Relaxed structures: In0.875Ga0.125As/In0.25Al0.75As0.875Sb0.125 on In0.375Al0.625As(001)

Each layer is strained to the substrate's lattice, and an alloy is one quasirandom cell.

Bulk In0.25Al0.75As0.875Sb0.125, strained in its (001) plane (12 Al, 14 As, 4 In and 2 Sb atoms), relaxed in r2SCAN+rVV10:
32
Lattice="8.235 0 0 0 8.235 0 0 0 11.66" pbc="T T T"
In 0.018 0.027 0.682
Al 4.1 0.017 0.708
Al 4.115 4.1 0.723
Al 8.23 4.09 0.708
As 6.172 3.995 2.048
As 6.079 0.115 2.135
As 2.057 4.096 2.131
As 2.155 0.018 2.217
In 6.201 6.142 3.51
Al 2.027 6.159 3.524
Al 2.099 2.075 3.612
Al 6.137 2.091 3.591
As 8.221 2.082 4.896
As 0.086 6.155 4.979
As 4.137 2.098 5.091
Sb 4.043 6.157 5.193
In 8.161 0.022 6.496
Al 4.212 0.131 6.589
In 0.014 4.094 6.581
Al 4.119 4.004 6.671
Sb 2.123 0.017 8.145
As 6.11 0.017 8.14
As 2.151 4.089 8.126
As 6.096 4.1 8.114
Al 6.145 2.077 9.525
Al 6.13 6.156 9.507
Al 2.077 2.165 9.607
Al 2.096 6.059 9.59
As 8.219 2.177 10.858
As 8.213 6.063 10.881
As 4.118 2.072 10.977
As 4.133 6.161 11.005

A superlattice of the two layers (18 Al, 45 As, 3 Ga, 27 In and 3 Sb atoms), relaxed in r2SCAN:
96
Lattice="8.235 0 0 0 8.235 0 0 0 36.2535" pbc="T T T"
In 0.035 0.038 0.668
In 0.029 4.079 0.674
In 4.099 0.132 0.781
Ga 4.102 3.996 0.804
As 6.119 4.076 2.194
As 6.217 0.023 2.273
As 2.031 0.052 2.343
As 2.128 4.043 2.256
In 2.074 6.146 3.82
In 6.165 6.15 3.798
In 6.197 2.072 3.87
In 2.044 2.073 3.97
As 4.128 6.17 5.416
As 8.229 6.16 5.401
As 4.16 2.054 5.491
As 8.198 2.062 5.529
In 4.151 4.141 7.044
In 4.148 8.201 7.045
In 8.206 4.157 7.064
In 8.204 8.186 7.065
As 2.067 4.12 8.59
As 2.073 8.23 8.608
As 6.171 4.218 8.697
As 6.159 8.127 8.714
In 2.084 2.07 10.186
In 6.16 2.067 10.185
In 2.082 6.164 10.188
Ga 6.159 6.16 10.189
As 8.137 6.177 11.631
As 0.003 2.05 11.737
As 4.219 6.097 11.711
As 4.124 2.144 11.817
Ga 4.148 4.152 13.224
In 8.211 4.146 13.266
In 4.147 8.205 13.275
In 8.205 8.2 13.28
As 2.18 4.171 14.687
As 6.058 4.135 14.757
As 2.06 8.192 14.827
As 6.174 8.223 14.903
In 2.108 2.104 16.286
In 6.121 2.107 16.402
In 2.099 6.136 16.417
In 6.134 6.132 16.445
As 0.04 2.192 17.861
As 4.065 2.059 18.019
As 0.01 6.061 17.984
As 4.104 6.177 18.102
Al 4.088 0.03 19.421
In 0.027 0.058 19.372
Al 0.035 4.071 19.403
Al 4.081 4.089 19.41
As 6.173 3.978 20.705
As 6.083 0.128 20.824
As 2.148 0.028 20.933
As 2.061 4.089 20.859
In 6.197 6.13 22.176
Al 2.021 6.163 22.23
Al 2.097 2.074 22.333
Al 6.135 2.098 22.283
As 8.213 2.086 23.601
As 0.072 6.153 23.671
As 4.141 2.101 23.794
Sb 4.05 6.158 23.883
In 8.157 0.02 25.192
Al 4.216 0.131 25.282
In 0.01 4.099 25.282
Al 4.12 4.008 25.37
Sb 2.126 0.017 26.839
As 6.105 0.018 26.836
As 2.151 4.091 26.827
As 6.093 4.102 26.816
Al 6.139 2.075 28.221
Al 6.125 6.161 28.203
Al 2.079 2.165 28.306
Al 2.097 6.062 28.289
As 8.214 2.169 29.55
As 8.207 6.072 29.569
As 4.12 2.074 29.684
As 4.134 6.163 29.706
In 0.015 0.027 31.048
Al 8.215 4.094 31.042
Al 4.101 0.016 31.072
Al 4.124 4.105 31.09
As 6.187 4.012 32.425
As 6.075 0.115 32.508
As 2.035 4.102 32.451
As 2.157 0.016 32.58
Al 2.085 2.099 33.94
Al 2.008 6.142 33.864
In 6.22 6.157 33.912
Al 6.143 2.094 33.958
As 0.003 2.061 35.262
As 4.11 2.173 35.395
As 0.117 6.176 35.379
Sb 4.013 6.08 35.531
